Relaxed structures from a DFT study of SiMe4 adsorbed on hydroxylated anatase TiO2(001), with 4.7 terminal OH per nm²

They can include metastable forms and reference structures, such as a clean host or a free molecule. Learned potentials proposed many of the starting structures, and made any amorphous part.

A slab (C4H24O78SiTi36), relaxed in r2SCAN+rVV10 with the first 63 atoms held:
143
Lattice="11.3252 0 0 0 11.3252 0 0 0 33" pbc="T T F"
H 8.209 0.358 5
H 1.219 0.565 5.51
H 5.074 3.08 5.616
O 7.602 0.597 5.709
H 11.316 2.146 5.725
O 0.296 0.587 5.818
O 3.492 0.589 5.821
H 3.692 1.567 5.768
H 7.426 2.144 5.76
O 11.254 3.138 5.788
O 4.137 3.077 5.883
O 7.269 3.125 5.881
O 0.017 5.879 6.621
O 3.733 5.895 6.627
O 7.56 5.909 6.598
O 11.28 9.149 6.622
O 3.805 9.166 6.598
O 7.571 9.197 6.658
Ti 11.31 4.165 7.205
Ti 3.755 10.856 7.22
Ti 7.536 10.867 7.233
Ti 3.772 4.221 7.28
Ti 7.527 4.213 7.252
Ti 11.322 10.812 7.269
Ti -0.001 7.499 7.414
Ti 3.772 7.538 7.405
Ti 7.549 7.511 7.417
O 9.453 11.131 7.65
O 5.666 11.151 7.643
O 1.909 3.917 7.657
O 9.411 4.004 7.693
O 5.644 4.198 7.778
O 5.663 7.532 7.775
O 9.434 7.519 7.785
O 1.884 7.566 7.78
O 1.871 10.9 7.752
O 3.765 3.738 9.233
O 7.541 3.722 9.218
O 11.323 3.737 9.187
O 7.551 11.246 9.197
O 11.315 11.25 9.237
O 3.781 11.277 9.204
O 3.774 7.502 9.328
O 7.546 7.479 9.333
O 11.324 7.494 9.337
Ti 1.874 3.714 9.639
Ti 9.431 3.734 9.633
Ti 5.655 11.305 9.639
Ti 9.438 11.298 9.65
Ti 5.659 3.75 9.663
Ti 1.887 7.501 9.727
Ti 5.658 7.518 9.728
Ti 9.437 7.51 9.728
Ti 1.89 11.271 9.658
O 1.877 1.839 10.058
O 5.665 1.846 10.059
O 9.434 1.844 10.06
O 1.883 5.615 10.093
O 5.657 5.631 10.125
O 9.435 5.617 10.103
O 1.894 9.389 10.119
O 5.66 9.404 10.093
O 9.427 9.398 10.096
O 5.644 11.287 11.605
O 9.439 11.295 11.638
O 1.871 3.721 11.672
O 5.664 3.722 11.693
O 9.433 3.724 11.679
O 1.883 7.512 11.672
O 5.659 7.517 11.7
O 9.43 7.508 11.687
O 1.885 11.294 11.656
Ti 1.884 9.413 12.04
Ti 5.653 9.409 12.03
Ti 9.431 9.413 12.029
Ti 5.651 1.829 12.08
Ti 1.886 1.861 12.106
Ti 9.432 1.865 12.097
Ti 1.88 5.611 12.097
Ti 5.667 5.587 12.126
Ti 9.434 5.601 12.128
O 3.768 9.41 12.437
O 7.543 9.411 12.419
O 11.321 9.388 12.429
O 3.763 1.844 12.535
O 7.551 1.817 12.506
O 3.776 5.617 12.529
O 11.322 5.596 12.542
O 11.317 1.812 12.551
O 7.541 5.614 12.577
O 5.668 1.427 13.974
O 1.894 6.027 13.993
O 1.878 9.43 13.995
O 9.432 9.414 13.974
O 5.658 9.476 13.98
O 1.884 1.705 14.093
O 9.412 1.699 14.091
O 5.63 5.78 14.115
O 9.453 5.869 14.07
Ti 7.541 9.397 14.339
Ti 11.317 9.404 14.345
Ti 3.77 9.432 14.358
Ti 0.006 1.434 14.517
Ti 3.79 1.416 14.518
Ti 7.54 1.386 14.47
Ti 0.01 6.089 14.514
Ti 3.77 6.098 14.483
Ti 7.555 6.048 14.56
O 3.806 7.778 15.118
O 7.515 7.768 15.119
O 11.313 7.792 15.145
O 7.599 11.048 15.13
O 11.293 11.092 15.106
O 3.734 11.06 15.168
O 4.088 2.495 15.898
O 7.185 2.495 15.896
O 0.239 5.025 15.909
O 3.423 4.971 15.904
O 11.28 2.485 16.031
H 3.867 3.471 15.968
H 0.086 4.043 16.024
O 7.615 5.046 16
H 6.24 2.505 16.144
H 7.545 4.056 16.052
H 2.488 4.972 16.174
H 10.766 2.145 16.781
H 9.264 9.116 16.8
H 9.292 0.739 16.999
H 6.579 10.758 17.422
C 9.371 9.021 17.884
C 9.488 0.713 18.075
H 10.439 8.914 18.093
H 10.568 0.649 18.244
H 8.884 8.085 18.167
H 9.106 1.634 18.521
C 6.805 10.616 18.481
H 6.297 9.708 18.815
Si 8.65 10.503 18.77
H 6.371 0.132 19.027
C 8.997 10.379 20.605
H 10.069 10.314 20.805
H 8.527 9.491 21.034
H 8.611 11.249 21.141

A slab (C4H24O78SiTi36), relaxed in r2SCAN+rVV10 with the first 63 atoms held:
143
Lattice="11.3252 0 0 0 11.3252 0 0 0 33" pbc="T T F"
H 8.209 0.358 5
H 1.219 0.565 5.51
H 5.074 3.08 5.616
O 7.602 0.597 5.709
H 11.316 2.146 5.725
O 0.296 0.587 5.818
O 3.492 0.589 5.821
H 3.692 1.567 5.768
H 7.426 2.144 5.76
O 11.254 3.138 5.788
O 4.137 3.077 5.883
O 7.269 3.125 5.881
O 0.017 5.879 6.621
O 3.733 5.895 6.627
O 7.56 5.909 6.598
O 11.28 9.149 6.622
O 3.805 9.166 6.598
O 7.571 9.197 6.658
Ti 11.31 4.165 7.205
Ti 3.755 10.856 7.22
Ti 7.536 10.867 7.233
Ti 3.772 4.221 7.28
Ti 7.527 4.213 7.252
Ti 11.322 10.812 7.269
Ti -0.001 7.499 7.414
Ti 3.772 7.538 7.405
Ti 7.549 7.511 7.417
O 9.453 11.131 7.65
O 5.666 11.151 7.643
O 1.909 3.917 7.657
O 9.411 4.004 7.693
O 5.644 4.198 7.778
O 5.663 7.532 7.775
O 9.434 7.519 7.785
O 1.884 7.566 7.78
O 1.871 10.9 7.752
O 3.765 3.738 9.233
O 7.541 3.722 9.218
O 11.323 3.737 9.187
O 7.551 11.246 9.197
O 11.315 11.25 9.237
O 3.781 11.277 9.204
O 3.774 7.502 9.328
O 7.546 7.479 9.333
O 11.324 7.494 9.337
Ti 1.874 3.714 9.639
Ti 9.431 3.734 9.633
Ti 5.655 11.305 9.639
Ti 9.438 11.298 9.65
Ti 5.659 3.75 9.663
Ti 1.887 7.501 9.727
Ti 5.658 7.518 9.728
Ti 9.437 7.51 9.728
Ti 1.89 11.271 9.658
O 1.877 1.839 10.058
O 5.665 1.846 10.059
O 9.434 1.844 10.06
O 1.883 5.615 10.093
O 5.657 5.631 10.125
O 9.435 5.617 10.103
O 1.894 9.389 10.119
O 5.66 9.404 10.093
O 9.427 9.398 10.096
O 5.644 11.288 11.609
O 9.438 11.294 11.637
O 1.87 3.721 11.671
O 5.661 3.721 11.692
O 9.438 3.723 11.677
O 1.887 7.512 11.671
O 5.659 7.517 11.7
O 9.428 7.508 11.688
O 1.884 11.293 11.657
Ti 1.885 9.413 12.042
Ti 5.653 9.409 12.031
Ti 9.43 9.413 12.029
Ti 5.649 1.831 12.083
Ti 1.885 1.861 12.105
Ti 9.432 1.864 12.095
Ti 1.881 5.612 12.095
Ti 5.665 5.588 12.124
Ti 9.435 5.599 12.124
O 3.768 9.411 12.441
O 7.543 9.411 12.424
O 11.321 9.383 12.431
O 3.759 1.839 12.534
O 7.552 1.816 12.501
O 11.316 1.802 12.546
O 3.776 5.616 12.526
O 11.324 5.6 12.537
O 7.542 5.609 12.568
O 5.667 1.47 13.983
O 1.895 6.024 13.991
O 1.878 9.425 13.998
O 9.432 9.423 13.974
O 5.659 9.472 13.981
O 1.877 1.728 14.096
O 9.416 1.721 14.089
O 5.63 5.773 14.112
O 9.454 5.846 14.067
Ti 7.543 9.402 14.342
Ti 11.315 9.402 14.346
Ti 3.772 9.434 14.362
Ti 0.004 1.44 14.516
Ti 3.786 1.429 14.522
Ti 7.544 1.402 14.47
Ti 7.556 6.035 14.548
Ti 0.011 6.083 14.508
Ti 3.77 6.095 14.481
O 3.807 7.774 15.112
O 7.53 7.753 15.092
O 11.303 7.785 15.139
O 7.592 11.067 15.107
O 11.297 11.1 15.092
O 3.731 11.07 15.155
O 4.061 2.49 15.918
O 7.217 2.494 15.921
O 0.245 5.022 15.906
O 3.422 4.974 15.907
O 11.278 2.481 16.049
H 3.858 3.469 15.985
H 0.097 4.04 16.024
O 7.612 5.05 16.004
H 7.547 4.06 16.066
H 6.284 2.483 16.203
H 2.487 4.976 16.177
H 10.761 2.187 16.806
H 5.876 8.679 16.817
H 9.241 8.679 16.819
H 6.01 10.408 17.203
H 9.1 10.406 17.202
C 6.004 9.401 17.628
C 9.112 9.401 17.63
H 7.569 6.591 18.221
H 5.121 9.319 18.269
H 9.994 9.319 18.271
Si 7.557 9.037 18.621
C 7.561 7.232 19.107
H 6.677 6.976 19.695
H 8.441 6.984 19.705
H 7.549 11.186 19.873
C 7.557 10.128 20.144
H 6.678 9.941 20.766
H 8.442 9.95 20.76

A slab (C4H24O78SiTi36), relaxed in r2SCAN+rVV10 with the first 63 atoms held:
143
Lattice="11.3252 0 0 0 11.3252 0 0 0 33" pbc="T T F"
H 8.209 0.358 5
H 1.219 0.565 5.51
H 5.074 3.08 5.616
O 7.602 0.597 5.709
H 11.316 2.146 5.725
O 0.296 0.587 5.818
O 3.492 0.589 5.821
H 3.692 1.567 5.768
H 7.426 2.144 5.76
O 11.254 3.138 5.788
O 4.137 3.077 5.883
O 7.269 3.125 5.881
O 0.017 5.879 6.621
O 3.733 5.895 6.627
O 7.56 5.909 6.598
O 11.28 9.149 6.622
O 3.805 9.166 6.598
O 7.571 9.197 6.658
Ti 11.31 4.165 7.205
Ti 3.755 10.856 7.22
Ti 7.536 10.867 7.233
Ti 3.772 4.221 7.28
Ti 7.527 4.213 7.252
Ti 11.322 10.812 7.269
Ti -0.001 7.499 7.414
Ti 3.772 7.538 7.405
Ti 7.549 7.511 7.417
O 9.453 11.131 7.65
O 5.666 11.151 7.643
O 1.909 3.917 7.657
O 9.411 4.004 7.693
O 5.644 4.198 7.778
O 5.663 7.532 7.775
O 9.434 7.519 7.785
O 1.884 7.566 7.78
O 1.871 10.9 7.752
O 3.765 3.738 9.233
O 7.541 3.722 9.218
O 11.323 3.737 9.187
O 7.551 11.246 9.197
O 11.315 11.25 9.237
O 3.781 11.277 9.204
O 3.774 7.502 9.328
O 7.546 7.479 9.333
O 11.324 7.494 9.337
Ti 1.874 3.714 9.639
Ti 9.431 3.734 9.633
Ti 5.655 11.305 9.639
Ti 9.438 11.298 9.65
Ti 5.659 3.75 9.663
Ti 1.887 7.501 9.727
Ti 5.658 7.518 9.728
Ti 9.437 7.51 9.728
Ti 1.89 11.271 9.658
O 1.877 1.839 10.058
O 5.665 1.846 10.059
O 9.434 1.844 10.06
O 1.883 5.615 10.093
O 5.657 5.631 10.125
O 9.435 5.617 10.103
O 1.894 9.389 10.119
O 5.66 9.404 10.093
O 9.427 9.398 10.096
O 5.646 11.288 11.609
O 9.439 11.293 11.637
O 1.865 3.721 11.669
O 5.672 3.721 11.692
O 9.432 3.723 11.679
O 1.887 7.511 11.672
O 5.657 7.517 11.7
O 9.43 7.509 11.687
O 1.885 11.294 11.657
Ti 1.884 9.413 12.04
Ti 5.657 9.41 12.031
Ti 9.429 9.413 12.031
Ti 5.655 1.831 12.083
Ti 1.884 1.861 12.104
Ti 9.431 1.863 12.094
Ti 1.879 5.611 12.095
Ti 5.67 5.588 12.124
Ti 9.433 5.6 12.125
O 3.769 9.414 12.438
O 7.543 9.408 12.427
O 11.321 9.384 12.431
O 3.762 1.847 12.53
O 7.554 1.807 12.505
O 11.315 1.801 12.545
O 3.777 5.607 12.523
O 11.321 5.6 12.538
O 7.543 5.62 12.572
O 5.671 1.47 13.983
O 1.893 6.014 13.992
O 1.879 9.421 13.994
O 9.432 9.424 13.978
O 5.659 9.478 13.98
O 1.876 1.737 14.094
O 9.415 1.713 14.093
O 5.634 5.77 14.112
O 9.452 5.856 14.069
Ti 7.542 9.402 14.35
Ti 11.319 9.402 14.346
Ti 3.772 9.435 14.353
Ti 0.004 1.439 14.514
Ti 3.787 1.441 14.513
Ti 7.546 1.391 14.477
Ti 0.009 6.083 14.511
Ti 3.772 6.082 14.473
Ti 7.557 6.049 14.558
O 3.812 7.763 15.084
O 7.525 7.768 15.12
O 11.303 7.786 15.139
O 3.727 11.081 15.129
O 7.594 11.058 15.133
O 11.298 11.099 15.093
O 4.063 2.49 15.921
O 7.22 2.497 15.916
O 0.241 5.025 15.91
O 3.425 4.98 15.917
O 11.279 2.482 16.046
H 3.86 3.467 15.997
H 0.102 4.042 16.023
O 7.612 5.049 15.999
H 7.547 4.058 16.053
H 6.288 2.486 16.2
H 2.491 4.984 16.189
H 10.729 2.203 16.786
H 2.11 8.668 16.805
H 5.468 8.749 16.803
H 2.198 10.39 17.23
H 5.3 10.466 17.224
C 2.219 9.374 17.633
C 5.328 9.452 17.629
H 3.876 6.602 18.178
H 1.341 9.25 18.274
H 6.213 9.372 18.266
Si 3.785 9.039 18.616
C 3.832 7.226 19.075
H 2.945 6.933 19.642
H 4.709 6.99 19.683
H 3.73 11.166 19.9
C 3.758 10.104 20.157
H 2.882 9.89 20.773
H 4.645 9.936 20.771

A slab (C4H24O78SiTi36), relaxed in r2SCAN+rVV10 with the first 63 atoms held:
143
Lattice="11.3252 0 0 0 11.3252 0 0 0 33" pbc="T T F"
H 8.209 0.358 5
H 1.219 0.565 5.51
H 5.074 3.08 5.616
O 7.602 0.597 5.709
H 11.316 2.146 5.725
O 0.296 0.587 5.818
O 3.492 0.589 5.821
H 3.692 1.567 5.768
H 7.426 2.144 5.76
O 11.254 3.138 5.788
O 4.137 3.077 5.883
O 7.269 3.125 5.881
O 0.017 5.879 6.621
O 3.733 5.895 6.627
O 7.56 5.909 6.598
O 11.28 9.149 6.622
O 3.805 9.166 6.598
O 7.571 9.197 6.658
Ti 11.31 4.165 7.205
Ti 3.755 10.856 7.22
Ti 7.536 10.867 7.233
Ti 3.772 4.221 7.28
Ti 7.527 4.213 7.252
Ti 11.322 10.812 7.269
Ti -0.001 7.499 7.414
Ti 3.772 7.538 7.405
Ti 7.549 7.511 7.417
O 9.453 11.131 7.65
O 5.666 11.151 7.643
O 1.909 3.917 7.657
O 9.411 4.004 7.693
O 5.644 4.198 7.778
O 5.663 7.532 7.775
O 9.434 7.519 7.785
O 1.884 7.566 7.78
O 1.871 10.9 7.752
O 3.765 3.738 9.233
O 7.541 3.722 9.218
O 11.323 3.737 9.187
O 7.551 11.246 9.197
O 11.315 11.25 9.237
O 3.781 11.277 9.204
O 3.774 7.502 9.328
O 7.546 7.479 9.333
O 11.324 7.494 9.337
Ti 1.874 3.714 9.639
Ti 9.431 3.734 9.633
Ti 5.655 11.305 9.639
Ti 9.438 11.298 9.65
Ti 5.659 3.75 9.663
Ti 1.887 7.501 9.727
Ti 5.658 7.518 9.728
Ti 9.437 7.51 9.728
Ti 1.89 11.271 9.658
O 1.877 1.839 10.058
O 5.665 1.846 10.059
O 9.434 1.844 10.06
O 1.883 5.615 10.093
O 5.657 5.631 10.125
O 9.435 5.617 10.103
O 1.894 9.389 10.119
O 5.66 9.404 10.093
O 9.427 9.398 10.096
O 5.644 11.288 11.61
O 9.438 11.293 11.636
O 1.864 3.721 11.669
O 5.673 3.722 11.692
O 9.431 3.723 11.679
O 1.885 7.511 11.672
O 5.657 7.517 11.7
O 9.43 7.508 11.688
O 1.886 11.294 11.657
Ti 1.883 9.413 12.04
Ti 5.657 9.41 12.031
Ti 9.429 9.413 12.031
Ti 5.655 1.832 12.083
Ti 1.883 1.862 12.103
Ti 9.43 1.863 12.094
Ti 1.879 5.611 12.096
Ti 5.669 5.589 12.124
Ti 9.433 5.601 12.126
O 3.769 9.407 12.438
O 7.543 9.405 12.427
O 11.32 9.382 12.431
O 3.761 1.848 12.528
O 7.554 1.805 12.505
O 11.314 1.8 12.543
O 3.776 5.607 12.524
O 11.321 5.598 12.539
O 7.542 5.619 12.572
O 5.671 1.479 13.985
O 1.893 6.02 13.991
O 1.878 9.427 13.994
O 9.432 9.428 13.978
O 5.658 9.481 13.98
O 1.875 1.741 14.092
O 9.415 1.716 14.094
O 5.633 5.776 14.112
O 9.452 5.859 14.069
Ti 7.541 9.402 14.35
Ti 11.319 9.402 14.347
Ti 3.771 9.435 14.352
Ti 0.004 1.441 14.514
Ti 3.786 1.447 14.512
Ti 7.546 1.393 14.478
Ti 0.009 6.085 14.511
Ti 3.772 6.088 14.475
Ti 7.557 6.05 14.558
O 3.81 7.769 15.088
O 7.526 7.77 15.121
O 11.301 7.788 15.14
O 3.728 11.088 15.123
O 7.59 11.06 15.132
O 11.299 11.102 15.093
O 4.057 2.49 15.926
O 7.225 2.495 15.922
O 0.244 5.025 15.908
O 3.423 4.982 15.913
O 11.284 2.483 16.047
H 3.86 3.469 15.999
H 0.105 4.042 16.024
O 7.61 5.048 15.996
H 7.547 4.057 16.052
H 6.295 2.479 16.214
H 2.487 4.982 16.181
H 10.737 2.202 16.789
H 2.048 10.157 16.808
H 5.424 10.194 16.823
H 2.211 8.425 17.164
H 5.324 8.464 17.211
C 2.186 9.424 17.607
C 5.301 9.471 17.634
H 3.695 0.922 18.226
H 1.302 9.475 18.249
H 6.172 9.572 18.287
Si 3.73 9.798 18.61
C 3.696 0.276 19.108
H 2.804 0.513 19.695
H 4.567 0.541 19.712
H 3.751 7.641 19.842
C 3.732 8.697 20.125
H 2.842 8.859 20.737
H 4.606 8.885 20.753
